Relaxed structures: Pnma GeS(100) on P-4m2 AlInP2(100) [zincblende (110)]

7 cells of GeS(100) on 5 of AlInP2(100), with [011] along [001]; the film is strained by +4.3% and −1.9% in the plane and −0.4% along its normal. The learned potential PET-MAD placed the film on the substrate, for up to three pairs of terminations. DFT then relaxed up to 6 Å on each side of the interface, with the rest of the substrate held and the rest of the film rigid, and the same atoms of each slab alone.

The strained slab of Pnma GeS(100) alone (70 Ge and 70 S atoms), relaxed in r2SCAN+rVV10:
140
Lattice="0 5.688 0 -19.9981 0 0 0 0 38.4" pbc="T T F"
Ge -4.543 3.073 7.331
Ge -7.429 5.538 7.328
Ge -1.691 0.84 7.357
Ge -16.021 1.896 7.396
Ge -10.306 3.002 7.366
Ge -18.854 4.226 7.386
Ge -13.183 5.266 7.394
S -7.87 3.167 7.609
S -2.116 3.211 7.646
S -10.759 5.363 7.647
S -4.984 5.427 7.605
S -19.265 0.922 7.672
S -13.592 1.958 7.672
S -16.427 4.281 7.68
S -7.837 0.304 9.648
S -4.978 2.618 9.649
S -2.134 0.385 9.671
S -16.424 1.445 9.723
S -10.726 2.512 9.697
S -19.274 3.78 9.709
S -13.575 4.801 9.723
Ge -4.567 0.259 9.931
Ge -7.41 2.699 9.936
Ge -10.27 0.141 9.977
Ge -18.86 1.395 10.007
Ge -13.156 2.418 10.005
Ge -1.709 3.702 9.976
Ge -16.009 4.746 10.016
Ge -12.379 0.293 12.691
Ge -6.666 1.106 12.691
Ge -0.952 1.918 12.691
Ge -15.236 2.731 12.691
Ge -9.522 3.543 12.691
Ge -3.809 4.356 12.691
Ge -18.093 5.168 12.691
S -14.838 0.326 12.979
S -9.124 1.139 12.979
S -3.41 1.951 12.979
S -17.694 2.764 12.979
S -11.981 3.576 12.979
S -6.267 4.389 12.979
S -0.553 5.202 12.979
S -11.979 0.732 15.042
S -6.266 1.544 15.042
S -0.552 2.357 15.042
S -14.836 3.169 15.042
S -9.123 3.982 15.042
S -3.409 4.795 15.042
S -17.693 5.607 15.042
Ge -9.522 0.699 15.33
Ge -3.808 1.511 15.33
Ge -18.092 2.324 15.33
Ge -12.379 3.136 15.33
Ge -6.665 3.949 15.33
Ge -0.951 4.761 15.33
Ge -15.236 5.574 15.33
Ge -7.389 0.329 17.929
Ge -1.675 1.142 17.929
Ge -15.959 1.954 17.929
Ge -10.245 2.767 17.929
Ge -4.532 3.579 17.929
Ge -18.816 4.392 17.929
Ge -13.102 5.205 17.929
S -4.93 0.297 18.216
S -19.214 1.109 18.216
S -13.501 1.922 18.216
S -7.787 2.734 18.216
S -2.073 3.547 18.216
S -16.357 4.359 18.216
S -10.644 5.172 18.216
S -2.069 0.702 20.28
S -16.353 1.515 20.28
S -10.639 2.327 20.28
S -4.926 3.14 20.28
S -19.21 3.953 20.28
S -13.496 4.765 20.28
S -7.783 5.578 20.28
Ge -4.529 0.736 20.566
Ge -18.813 1.548 20.566
Ge -13.099 2.361 20.566
Ge -7.386 3.174 20.566
Ge -1.672 3.986 20.566
Ge -15.956 4.799 20.566
Ge -10.242 5.611 20.566
Ge -12.379 0.293 23.166
Ge -6.666 1.106 23.166
Ge -0.952 1.918 23.166
Ge -15.236 2.731 23.166
Ge -9.522 3.543 23.166
Ge -3.809 4.356 23.166
Ge -18.093 5.168 23.166
S -14.838 0.326 23.454
S -9.124 1.139 23.454
S -3.41 1.951 23.454
S -17.694 2.764 23.454
S -11.981 3.576 23.454
S -6.267 4.389 23.454
S -0.553 5.202 23.454
S -11.979 0.732 25.517
S -6.266 1.544 25.517
S -0.552 2.357 25.517
S -14.836 3.169 25.517
S -9.123 3.982 25.517
S -3.409 4.795 25.517
S -17.693 5.607 25.517
Ge -9.522 0.699 25.805
Ge -3.808 1.511 25.805
Ge -18.092 2.324 25.805
Ge -12.379 3.136 25.805
Ge -6.665 3.949 25.805
Ge -0.951 4.761 25.805
Ge -15.236 5.574 25.805
Ge -7.457 0.237 28.511
Ge -1.743 1.049 28.511
Ge -16.027 1.862 28.511
Ge -10.314 2.674 28.511
Ge -4.6 3.487 28.511
Ge -18.884 4.3 28.511
Ge -13.171 5.112 28.511
S -4.991 0.212 28.788
S -19.275 1.025 28.788
S -13.562 1.837 28.788
S -7.848 2.65 28.788
S -2.134 3.463 28.788
S -16.419 4.275 28.788
S -10.705 5.088 28.788
S -2.141 0.61 30.832
S -16.425 1.422 30.832
S -10.712 2.235 30.832
S -4.998 3.047 30.832
S -19.282 3.86 30.832
S -13.569 4.672 30.832
S -7.855 5.485 30.832
Ge -4.61 0.628 31.114
Ge -18.894 1.441 31.114
Ge -13.18 2.253 31.114
Ge -7.467 3.066 31.114
Ge -1.753 3.878 31.114
Ge -16.037 4.691 31.114
Ge -10.323 5.504 31.114

The interface (25 Al, 70 Ge, 25 In, 50 P and 70 S atoms), relaxed in r2SCAN+rVV10:
240
Lattice="0 5.688 0 -19.9981 0 0 0 0 60.48" pbc="T T F"
P -16.001 1.447 7.897
P -12.002 1.447 7.897
P -8.002 1.447 7.897
P -4.002 1.447 7.897
P -0.003 1.447 7.897
Al -18 2.474 8.571
Al -14.001 2.474 8.571
Al -10.001 2.474 8.571
Al -6.002 2.474 8.571
Al -2.002 2.474 8.571
In -15.997 0.021 10.022
In -11.997 0.021 10.022
In -7.998 0.021 10.022
In -3.998 0.021 10.022
In 0.002 0.021 10.022
P -17.998 4.163 10.19
P -13.998 4.163 10.19
P -9.999 4.163 10.19
P -5.999 4.163 10.19
P -2 4.163 10.19
P -15.997 1.526 12.109
P -11.998 1.526 12.109
P -7.998 1.526 12.109
P -3.999 1.526 12.109
P 0.001 1.526 12.109
Al -17.997 2.829 12.166
Al -13.997 2.829 12.166
Al -9.998 2.829 12.166
Al -5.998 2.829 12.166
Al -1.998 2.829 12.166
In -15.998 0 14.138
In -11.999 0 14.138
In -7.999 0 14.138
In -4 0 14.138
In 0 0 14.138
P -17.998 4.138 14.138
P -13.999 4.138 14.138
P -9.999 4.138 14.138
P -5.999 4.138 14.138
P -2 4.138 14.138
P -15.998 1.55 16.138
P -11.999 1.55 16.138
P -7.999 1.55 16.138
P -4 1.55 16.138
P 0 1.55 16.138
Al -17.998 2.844 16.138
Al -13.999 2.844 16.138
Al -9.999 2.844 16.138
Al -5.999 2.844 16.138
Al -2 2.844 16.138
In -15.998 0 18.138
In -11.999 0 18.138
In -7.999 0 18.138
In -4 0 18.138
In 0 0 18.138
P -17.998 4.138 18.138
P -13.999 4.138 18.138
P -9.999 4.138 18.138
P -5.999 4.138 18.138
P -2 4.138 18.138
P -15.998 1.55 20.138
P -11.999 1.55 20.138
P -7.999 1.55 20.138
P -4 1.55 20.138
P 0 1.55 20.138
Al -17.998 2.844 20.138
Al -13.999 2.844 20.138
Al -9.999 2.844 20.138
Al -5.999 2.844 20.138
Al -2 2.844 20.138
In -15.994 0.004 22.128
In -0.014 0.004 22.144
P -10.013 4.144 22.14
P -6.006 4.145 22.127
P -2.002 4.112 22.143
P -18.006 4.159 22.097
P -13.983 4.169 22.101
In -11.993 0.045 22.186
In -8.025 0.012 22.169
In -3.986 5.683 22.162
P -15.985 1.626 24.089
Al -5.997 2.793 24.079
Al -17.987 2.893 24.101
Al -13.992 2.933 24.122
P -4.001 1.497 24.234
P -19.976 1.559 24.17
P -12.019 1.608 24.206
P -8.04 1.589 24.202
Al -2.001 2.826 24.162
Al -10.041 2.93 24.195
In -16.048 5.532 25.815
In -19.898 5.389 25.862
In -8.046 5.522 26.017
P -6.027 4.038 26.055
In -3.95 5.432 26.093
In -12.167 0.017 26.183
P -17.923 3.948 26.172
P -1.929 3.985 26.189
P -14.065 4.084 26.151
P -10.123 4.179 26.218
Ge -6.634 2.654 28.036
Ge -15.502 3.634 28.63
S -16.035 0.541 28.713
Ge -12.312 1.517 28.681
Ge -3.905 0.317 28.817
Ge -18.501 0.763 28.784
Ge -1.305 3.188 28.916
Ge -9.976 4.263 28.881
S -7.543 4.683 28.906
S -10.035 1.8 29.036
S -4.283 2.629 28.966
S -13.005 3.702 29.124
S -1.603 0.032 29.16
S -18.801 3.13 29.203
S -13.028 0.854 30.845
S -4.572 5.369 30.958
S -18.735 0.27 31.109
Ge -15.502 0.966 31.137
S -7.366 1.873 31.098
S -15.89 3.35 31.116
Ge -7.076 5.277 31.333
S -1.692 2.829 31.356
Ge -4.152 2.952 31.386
S -10.177 4.311 31.416
Ge -9.703 1.921 31.523
Ge -18.326 3.499 31.506
Ge -12.595 4.201 31.501
Ge -1.213 0.433 31.555
Ge -3.384 0.682 34.078
Ge -17.669 1.494 34.078
Ge -11.955 2.307 34.078
Ge -6.241 3.12 34.078
Ge -0.527 3.932 34.078
Ge -14.812 4.745 34.078
Ge -9.098 5.557 34.078
S -5.843 0.715 34.366
S -0.129 1.528 34.366
S -14.413 2.34 34.366
S -8.699 3.153 34.366
S -2.986 3.965 34.366
S -17.27 4.778 34.366
S -11.556 5.59 34.366
S -8.698 0.308 36.429
S -2.985 1.12 36.429
S -17.269 1.933 36.429
S -11.555 2.746 36.429
S -5.841 3.558 36.429
S -0.128 4.371 36.429
S -14.412 5.183 36.429
Ge -6.241 0.275 36.718
Ge -0.527 1.087 36.718
Ge -14.811 1.9 36.718
Ge -9.097 2.712 36.718
Ge -3.384 3.525 36.718
Ge -17.668 4.338 36.718
Ge -11.954 5.15 36.718
Ge -18.392 0.718 39.316
Ge -12.678 1.531 39.316
Ge -6.964 2.343 39.316
Ge -1.25 3.156 39.316
Ge -15.535 3.968 39.316
Ge -9.821 4.781 39.316
Ge -4.107 5.593 39.316
S -15.933 0.685 39.603
S -10.219 1.498 39.603
S -4.505 2.311 39.603
S -18.79 3.123 39.603
S -13.076 3.936 39.603
S -7.362 4.748 39.603
S -1.649 5.561 39.603
S -18.786 0.278 41.667
S -13.072 1.091 41.667
S -7.358 1.904 41.667
S -1.644 2.716 41.667
S -15.929 3.529 41.667
S -10.215 4.341 41.667
S -4.501 5.154 41.667
Ge -1.247 0.312 41.953
Ge -15.532 1.125 41.953
Ge -9.818 1.937 41.953
Ge -4.104 2.75 41.953
Ge -18.389 3.562 41.953
Ge -12.675 4.375 41.953
Ge -6.961 5.187 41.953
Ge -3.384 0.682 44.554
Ge -17.669 1.494 44.554
Ge -11.955 2.307 44.554
Ge -6.241 3.12 44.554
Ge -0.527 3.932 44.554
Ge -14.812 4.745 44.554
Ge -9.098 5.557 44.554
S -5.843 0.715 44.841
S -0.129 1.528 44.841
S -14.413 2.34 44.841
S -8.699 3.153 44.841
S -2.986 3.965 44.841
S -17.27 4.778 44.841
S -11.556 5.59 44.841
S -8.698 0.308 46.904
S -2.985 1.12 46.904
S -17.269 1.933 46.904
S -11.555 2.746 46.904
S -5.841 3.558 46.904
S -0.128 4.371 46.904
S -14.412 5.183 46.904
Ge -6.241 0.275 47.193
Ge -0.527 1.087 47.193
Ge -14.811 1.9 47.193
Ge -9.097 2.712 47.193
Ge -3.384 3.525 47.193
Ge -17.668 4.338 47.193
Ge -11.954 5.15 47.193
Ge -18.46 0.625 49.899
Ge -12.746 1.438 49.899
Ge -7.032 2.251 49.899
Ge -1.319 3.063 49.899
Ge -15.603 3.876 49.899
Ge -9.889 4.688 49.899
Ge -4.176 5.501 49.899
S -15.994 0.601 50.175
S -10.28 1.414 50.175
S -4.567 2.226 50.175
S -18.851 3.039 50.175
S -13.137 3.851 50.175
S -7.423 4.664 50.175
S -1.71 5.476 50.175
S -18.858 0.186 52.219
S -13.144 0.998 52.219
S -7.43 1.811 52.219
S -1.717 2.623 52.219
S -16.001 3.436 52.219
S -10.287 4.248 52.219
S -4.573 5.061 52.219
Ge -1.328 0.204 52.501
Ge -15.613 1.017 52.501
Ge -9.899 1.829 52.501
Ge -4.185 2.642 52.501
Ge -18.47 3.455 52.501
Ge -12.756 4.267 52.501
Ge -7.042 5.08 52.501
